Relaxed structures from a DFT study of a free-standing (110) film of 8 cation layers cut from monoclinic (P21/c) Hf0.5Zr0.5O2; Hf and Zr in alternate planes, with 5 H2O taken up on each face per 38 Å² cell

They can include metastable forms, forms that only their symmetry keeps from distorting, and reference structures, such as a clean host or a free molecule. Many lattices were held, and may come from another functional. Learned potentials proposed many of the starting structures, and made any amorphous part.

A film (20 H, 8 Hf, 42 O and 8 Zr atoms), relaxed in r2SCAN+rVV10:
78
Lattice="5.2694 0 0 -0.8172 7.2492 0 0 0 35.3" pbc="T T F"
H 4.298 1.709 7.008
O 3.757 0.994 7.351
H 2.941 1.408 7.699
O 1.595 1.799 8.747
H 4.427 0.259 8.753
H 0.356 4.733 8.909
H 1.185 2.658 8.999
H 0.976 1.104 9.056
H 3.575 5.523 9.503
O 4.047 7.107 9.539
H 2.362 4.43 9.623
O 3.367 4.544 9.636
O 0.776 4.283 9.65
H 2.628 1.942 10.163
H 1.495 6.046 10.467
O 3.182 2.088 10.97
O 1.788 6.611 11.197
O 0.451 1.99 11.301
Zr 4.653 3.778 11.283
Hf 4.546 0.328 11.512
O 4.525 5.757 11.897
O 1.142 4.117 12.453
Zr 1.91 2.232 12.819
O 3.739 3.347 13.125
Hf 1.029 6.046 13.085
O 0.649 0.527 13.302
O 3.278 0.478 13.255
O -0.296 5.48 14.731
O 2.34 5.565 14.677
O 1.865 2.712 14.82
Zr 4.558 0.038 14.943
Hf 3.667 3.833 15.112
O 4.508 2.009 15.503
O 1.101 0.315 16.105
Zr 1.102 5.715 16.475
Hf 1.034 2.284 16.657
O 2.922 6.855 16.787
O -0.19 4.05 16.856
O 2.449 3.978 16.913
O 2.33 1.816 18.299
O 4.969 1.755 18.349
O 1.067 6.205 18.459
Zr 3.738 3.541 18.565
Hf 3.669 0.108 18.752
O 3.704 5.521 19.118
O 0.302 3.829 19.712
Zr 1.105 1.992 20.11
Hf 0.215 5.785 20.284
O 2.945 3.093 20.426
O 2.437 0.229 20.538
O 5.075 0.323 20.474
O 4.132 5.275 21.906
O 1.503 5.312 21.959
O 1.061 2.479 22.112
Zr 2.928 7.025 22.137
Hf 2.867 3.592 22.409
O 3.657 1.713 22.772
O 0.292 0.076 23.313
Zr 0.226 5.488 23.722
Hf 0.137 2.044 23.927
O 4.332 3.819 23.919
O 2.222 6.413 24.051
O 1.616 3.688 24.245
H 2.523 6.981 24.776
H 2.16 3.841 25.057
O 1.439 1.285 25.538
H 2.442 1.397 25.544
O 4.045 1.534 25.546
H 1.229 0.312 25.696
O -0.08 5.97 25.711
H 3.618 3.152 26.226
H 3.82 4.705 26.172
H 4.456 1.077 26.288
O 3.203 4.008 26.479
H 0.376 5.598 26.502
H 1.893 4.462 27.538
O 1.102 4.909 27.904
H 0.559 4.218 28.292

A film (20 H, 8 Hf, 42 O and 8 Zr atoms), relaxed in r2SCAN+rVV10:
78
Lattice="5.2694 0 0 -0.8172 7.2492 0 0 0 34.8" pbc="T T F"
H 0.88 6.6 6.985
O 0.201 5.979 7.271
H -0.397 6.524 7.838
H 1.649 2.381 8.046
O 1.894 1.476 8.283
H 0.616 4.818 8.364
H 4.031 0.507 8.513
H 1.058 1.102 8.639
O 4.749 0.084 9.004
H 3.548 5.321 9.005
O 0.855 4.226 9.129
H 1.88 4.24 9.217
O 3.375 4.405 9.279
H 2.672 1.903 9.746
H 1.67 6.017 10.019
O 3.198 2.068 10.57
O 0.487 2.01 10.831
Zr 4.646 3.79 10.81
O 1.862 6.613 10.751
Hf 4.576 0.365 11.092
O 4.602 5.807 11.36
O 1.162 4.142 12.002
Zr 1.925 2.27 12.362
Hf 1.058 6.065 12.625
O 3.757 3.395 12.662
O 0.675 0.55 12.848
O 3.31 0.498 12.813
O 2.367 5.589 14.228
O -0.271 5.509 14.268
O 1.903 2.733 14.374
Zr 4.587 0.064 14.498
Hf 3.696 3.859 14.657
O 4.546 2.04 15.043
O 1.128 0.34 15.659
Zr 1.133 5.741 16.023
Hf 1.066 2.313 16.204
O 2.948 6.887 16.337
O -0.158 4.079 16.401
O 2.483 4.007 16.462
O 2.36 1.846 17.849
O 4.998 1.785 17.897
O 1.101 6.231 18.009
Zr 3.77 3.57 18.115
Hf 3.699 0.138 18.303
O 3.738 5.552 18.665
O 0.331 3.858 19.264
Zr 1.136 2.022 19.66
Hf 0.246 5.816 19.833
O 5.106 0.354 20.023
O 2.974 3.126 19.975
O 2.468 0.259 20.087
O 1.534 5.343 21.509
O 4.163 5.306 21.456
O 1.092 2.508 21.662
Zr 2.959 7.056 21.686
Hf 2.896 3.624 21.958
O 3.688 1.745 22.32
O 0.321 0.107 22.865
Zr 0.257 5.52 23.274
Hf 0.166 2.076 23.477
O 4.361 3.851 23.469
O 2.251 6.446 23.601
O 1.644 3.718 23.794
H 2.552 7.013 24.327
H 2.187 3.871 24.607
O 1.466 1.316 25.092
H 2.468 1.428 25.097
O 4.074 1.569 25.097
H 1.257 0.342 25.25
O -0.049 6.003 25.263
H 3.835 4.735 25.726
H 4.488 1.116 25.839
H 3.642 3.182 25.772
O 3.222 4.034 26.029
H 0.393 5.617 26.055
H 1.89 4.452 27.093
O 1.09 4.884 27.456
H 0.543 4.181 27.815

A film (20 H, 8 Hf, 42 O and 8 Zr atoms), relaxed in r2SCAN+rVV10:
78
Lattice="5.2694 0 0 -0.8172 7.2492 0 0 0 35.4" pbc="T T F"
H 4.612 3.323 6.984
O -0.325 3.202 7.876
H 1.407 2.047 8.48
H 4.253 3.579 8.485
O 1.899 1.338 8.918
H 0.703 4.29 8.981
H 4.224 0.392 9.092
H 1.162 0.767 9.24
H 3.736 5.365 9.631
O 4.023 7.215 9.701
O 3.56 4.41 9.803
H 2.009 4.336 9.902
O 0.999 4.474 9.89
H 2.671 1.929 10.371
H 1.569 6.144 10.628
O 3.21 2.107 11.188
O 1.848 6.66 11.398
O 0.496 2.04 11.48
Zr 4.682 3.811 11.502
Hf 4.587 0.378 11.711
O 4.587 5.811 12.06
O 1.192 4.162 12.658
Zr 1.948 2.274 13.007
O 3.779 3.401 13.315
Hf 1.076 6.092 13.275
O 3.325 0.522 13.458
O 0.692 0.574 13.493
O -0.251 5.529 14.92
O 2.387 5.612 14.873
O 1.922 2.753 15.018
Zr 4.605 0.085 15.138
Hf 3.713 3.881 15.312
O 4.563 2.061 15.692
O 1.147 0.362 16.303
Zr 1.152 5.765 16.668
Hf 1.085 2.334 16.85
O 2.968 6.908 16.981
O 2.501 4.028 17.109
O -0.14 4.1 17.05
O 5.019 1.807 18.544
O 2.38 1.868 18.496
O 1.119 6.254 18.654
Zr 3.791 3.592 18.764
Hf 3.719 0.16 18.947
O 3.757 5.574 19.312
O 0.352 3.881 19.911
Zr 1.158 2.044 20.307
Hf 0.268 5.838 20.479
O 2.995 3.148 20.623
O 2.49 0.282 20.734
O 5.127 0.376 20.67
O 4.184 5.33 22.102
O 1.555 5.367 22.155
O 1.113 2.533 22.31
Zr 2.981 7.081 22.332
Hf 2.917 3.648 22.606
O 3.709 1.769 22.968
O 0.343 0.132 23.51
Zr 0.278 5.545 23.92
Hf 0.187 2.101 24.124
O 4.382 3.876 24.117
O 2.273 6.468 24.247
O 1.666 3.743 24.443
H 2.574 7.035 24.974
H 2.208 3.893 25.256
O 1.487 1.341 25.738
H 2.489 1.452 25.743
O 4.095 1.592 25.743
H 1.278 0.366 25.896
O -0.029 6.032 25.907
H 3.669 3.201 26.421
H 3.861 4.755 26.379
H 4.509 1.136 26.484
O 3.253 4.053 26.689
H 0.412 5.638 26.697
H 1.903 4.46 27.726
O 1.095 4.884 28.081
H 0.541 4.175 28.416

A film (20 H, 8 Hf, 42 O and 8 Zr atoms), relaxed in r2SCAN+rVV10:
78
Lattice="5.2694 0 0 -0.8172 7.2492 0 0 0 34.4" pbc="T T F"
H 2.178 1.385 6.984
O 4.794 2.673 7.153
H 4.095 3.229 7.555
H 4.781 1.853 7.676
O 2.192 0.915 7.825
H 3.08 0.495 7.876
H 0.602 3.853 8.017
H 0.327 0.106 8.268
O 4.695 0.049 8.626
H 3.624 5.325 8.579
O 0.889 4.379 8.797
O 3.441 4.401 8.84
H 1.902 4.29 8.857
H 2.644 1.909 9.374
H 1.58 6.137 9.571
O 3.178 2.096 10.174
O 0.477 2.028 10.43
O 1.854 6.627 10.356
Zr 4.649 3.813 10.459
Hf 4.574 0.376 10.678
O 4.586 5.812 11.016
O 1.163 4.152 11.628
Zr 1.916 2.273 11.978
Hf 1.059 6.083 12.237
O 3.755 3.391 12.283
O 3.303 0.507 12.421
O 0.669 0.568 12.455
O 2.365 5.6 13.84
O -0.272 5.521 13.883
O 1.899 2.744 13.988
Zr 4.582 0.075 14.104
Hf 3.692 3.872 14.277
O 4.54 2.051 14.658
O 1.124 0.352 15.268
Zr 1.129 5.755 15.635
Hf 1.061 2.323 15.818
O 2.945 6.899 15.947
O -0.163 4.09 16.016
O 2.478 4.019 16.077
O 4.995 1.797 17.511
O 2.356 1.858 17.463
O 1.096 6.244 17.621
Zr 3.767 3.582 17.73
Hf 3.695 0.149 17.914
O 3.734 5.564 18.278
O 0.328 3.871 18.877
Zr 1.133 2.034 19.273
Hf 0.243 5.828 19.446
O 5.102 0.366 19.636
O 2.97 3.139 19.589
O 2.465 0.272 19.7
O 4.159 5.32 21.069
O 1.53 5.357 21.122
O 1.088 2.521 21.276
Zr 2.956 7.07 21.299
Hf 2.893 3.638 21.572
O 3.684 1.759 21.934
O 0.318 0.122 22.479
Zr 0.254 5.535 22.887
Hf 0.163 2.091 23.091
O 4.358 3.866 23.082
O 2.248 6.46 23.215
O 1.641 3.733 23.408
H 2.548 7.027 23.941
H 2.184 3.885 24.221
O 1.461 1.33 24.708
H 2.464 1.442 24.713
O 4.071 1.583 24.711
H 1.253 0.356 24.866
O -0.053 6.018 24.877
H 3.83 4.748 25.338
H 3.64 3.194 25.381
H 4.486 1.131 25.453
O 3.217 4.046 25.64
H 0.386 5.625 25.666
H 1.88 4.448 26.698
O 1.076 4.875 27.059
H 0.532 4.169 27.416

A film (20 H, 8 Hf, 42 O and 8 Zr atoms), relaxed in r2SCAN+rVV10:
78
Lattice="5.2694 0 0 -0.8172 7.2492 0 0 0 35.6" pbc="T T F"
H 2.829 3.56 6.986
O 2.339 3.461 7.806
H 1.969 1.802 8.541
H 2.93 3.809 8.525
O 2.041 1.064 9.173
H 0.722 4.351 9.163
H 4.029 0.263 9.362
H 1.132 0.738 9.362
H 3.698 5.373 9.863
O 3.964 7.214 9.895
O 3.508 4.416 10.013
O 0.933 4.443 10.099
H 1.943 4.344 10.163
H 2.654 1.822 10.588
H 1.517 6.171 10.817
O 3.176 2.075 11.398
O 1.818 6.636 11.608
O 0.466 2.01 11.672
Zr 4.636 3.78 11.693
Hf 4.559 0.351 11.916
O 4.556 5.779 12.262
O 1.158 4.131 12.844
Zr 1.912 2.243 13.204
O 3.745 3.369 13.513
Hf 1.044 6.056 13.477
O 0.662 0.543 13.692
O 3.296 0.488 13.664
O -0.283 5.494 15.12
O 2.354 5.574 15.074
O 1.888 2.722 15.216
Zr 4.573 0.05 15.338
Hf 3.681 3.845 15.511
O 4.531 2.025 15.893
O 1.119 0.327 16.501
Zr 1.12 5.728 16.87
Hf 1.055 2.297 17.049
O -0.171 4.063 17.25
O 2.939 6.869 17.181
O 2.47 3.991 17.309
O 2.35 1.83 18.696
O 4.989 1.769 18.744
O 1.09 6.217 18.855
Zr 3.761 3.554 18.962
Hf 3.69 0.122 19.148
O 3.728 5.535 19.513
O 0.323 3.842 20.11
Zr 1.128 2.006 20.508
Hf 0.239 5.799 20.68
O 2.967 3.107 20.823
O 2.461 0.242 20.934
O 5.099 0.337 20.869
O 4.158 5.288 22.303
O 1.529 5.325 22.355
O 1.086 2.491 22.509
Zr 2.954 7.037 22.532
Hf 2.892 3.606 22.806
O 3.683 1.727 23.168
O 0.318 0.089 23.711
Zr 0.253 5.501 24.121
Hf 0.162 2.057 24.325
O 4.357 3.833 24.317
O 2.248 6.425 24.447
O 1.64 3.7 24.643
H 2.55 6.991 25.174
H 2.184 3.85 25.455
O 1.464 1.296 25.937
H 2.466 1.409 25.943
O 4.073 1.549 25.946
H 1.256 0.322 26.096
O -0.051 5.987 26.11
H 3.644 3.158 26.619
H 3.833 4.713 26.577
H 4.488 1.093 26.685
O 3.223 4.01 26.882
H 0.387 5.59 26.899
H 1.873 4.407 27.93
O 1.064 4.826 28.287
H 0.512 4.111 28.614

A film (20 H, 8 Hf, 42 O and 8 Zr atoms), relaxed in r2SCAN+rVV10:
78
Lattice="5.2694 0 0 -0.8172 7.2492 0 0 0 33.9" pbc="T T F"
H 2.176 1.37 6.983
O 4.799 2.659 7.15
H 4.099 3.215 7.551
H 4.785 1.839 7.674
O 2.192 0.899 7.823
H 3.081 0.48 7.873
H 0.604 3.84 8.014
H 0.329 0.09 8.265
O 4.697 0.033 8.622
H 3.626 5.31 8.574
O 0.891 4.366 8.795
O 3.443 4.385 8.835
H 1.904 4.276 8.854
H 2.646 1.894 9.369
H 1.58 6.122 9.566
O 3.179 2.082 10.17
O 0.477 2.013 10.426
O 1.855 6.613 10.351
Zr 4.649 3.798 10.455
Hf 4.575 0.361 10.674
O 4.586 5.797 11.012
O 1.164 4.137 11.623
Zr 1.916 2.258 11.974
Hf 1.059 6.068 12.232
O 3.755 3.376 12.279
O 3.303 0.493 12.416
O 0.669 0.553 12.451
O 2.365 5.585 13.835
O -0.272 5.505 13.878
O 1.898 2.729 13.984
Zr 4.582 0.06 14.101
Hf 3.692 3.856 14.273
O 4.539 2.035 14.654
O 1.123 0.337 15.264
Zr 1.129 5.739 15.628
Hf 1.06 2.308 15.814
O 2.942 6.886 15.943
O -0.163 4.075 16.012
O 2.477 4.004 16.072
O 2.352 1.842 17.457
O 4.992 1.78 17.51
O 1.096 6.227 17.615
Zr 3.762 3.566 17.726
Hf 3.692 0.135 17.912
O 3.732 5.551 18.27
O 0.318 3.854 18.88
Zr 1.129 2.019 19.272
Hf 0.239 5.816 19.435
O 5.101 0.35 19.643
O 2.958 3.129 19.579
O 2.463 0.26 19.694
O 1.52 5.349 21.109
O 4.155 5.308 21.067
O 1.091 2.485 21.282
Zr 2.949 7.064 21.306
Hf 2.9 3.613 21.572
O 3.684 1.745 21.929
O 0.268 0.087 22.555
Zr 0.246 5.508 22.852
Hf 0.19 2.091 23.109
O 4.342 3.854 23.096
O 2.2 6.464 23.208
O 1.643 3.768 23.353
H 2.408 7.06 23.937
H 2.152 3.934 24.185
O 1.461 1.487 24.634
H 2.965 1.632 24.658
O 3.992 1.626 24.742
H 1.291 0.576 24.922
O 0.08 5.78 24.963
H 3.758 4.736 25.321
H 0.809 5.37 25.448
H 4.224 1.051 25.523
O 2.906 4.393 25.669
H 3.118 3.494 25.951
H 4.402 6.601 26.093
O 3.791 7.157 26.639
H 3.104 6.543 26.917
